Relaxed crystal structures

LiPbF3 (R-3c), relaxed in r2SCAN+rVV10:
{"group": "R-3c", "cell": {"a": 5.512, "c": 13.243}, "sites": [["Pb", "6a", 0, 0, 0.25], ["Li", "6b", 0, 0, 0], ["F", "18e", 0.4558, 0, 0.25]]}

Pb2MgF6 (P-3), relaxed in r2SCAN+rVV10:
{"group": "P-3", "cell": {"a": 5.727, "c": 4.178}, "sites": [["Pb", "2d", "1/3", "2/3", 0.2722], ["Mg", "1a", 0, 0, 0], ["F", "6g", 0.111, 0.3431, 0.7639]]}

NaLiPb2F6 (P3), relaxed in r2SCAN+rVV10:
{"group": "P3", "cell": {"a": 5.705, "c": 5.019}, "sites": [["Li", "1a", 0, 0, 0.9], ["Na", "1a", 0, 0, 0.4025], ["Pb", "1b", "1/3", "2/3", -0.0126], ["Pb", "1c", "2/3", "1/3", 0.4655], ["F", "3d", 0.2322, 0.3321, 0.6725], ["F", "3d", 0.7769, 0.6647, 0.1352]]}
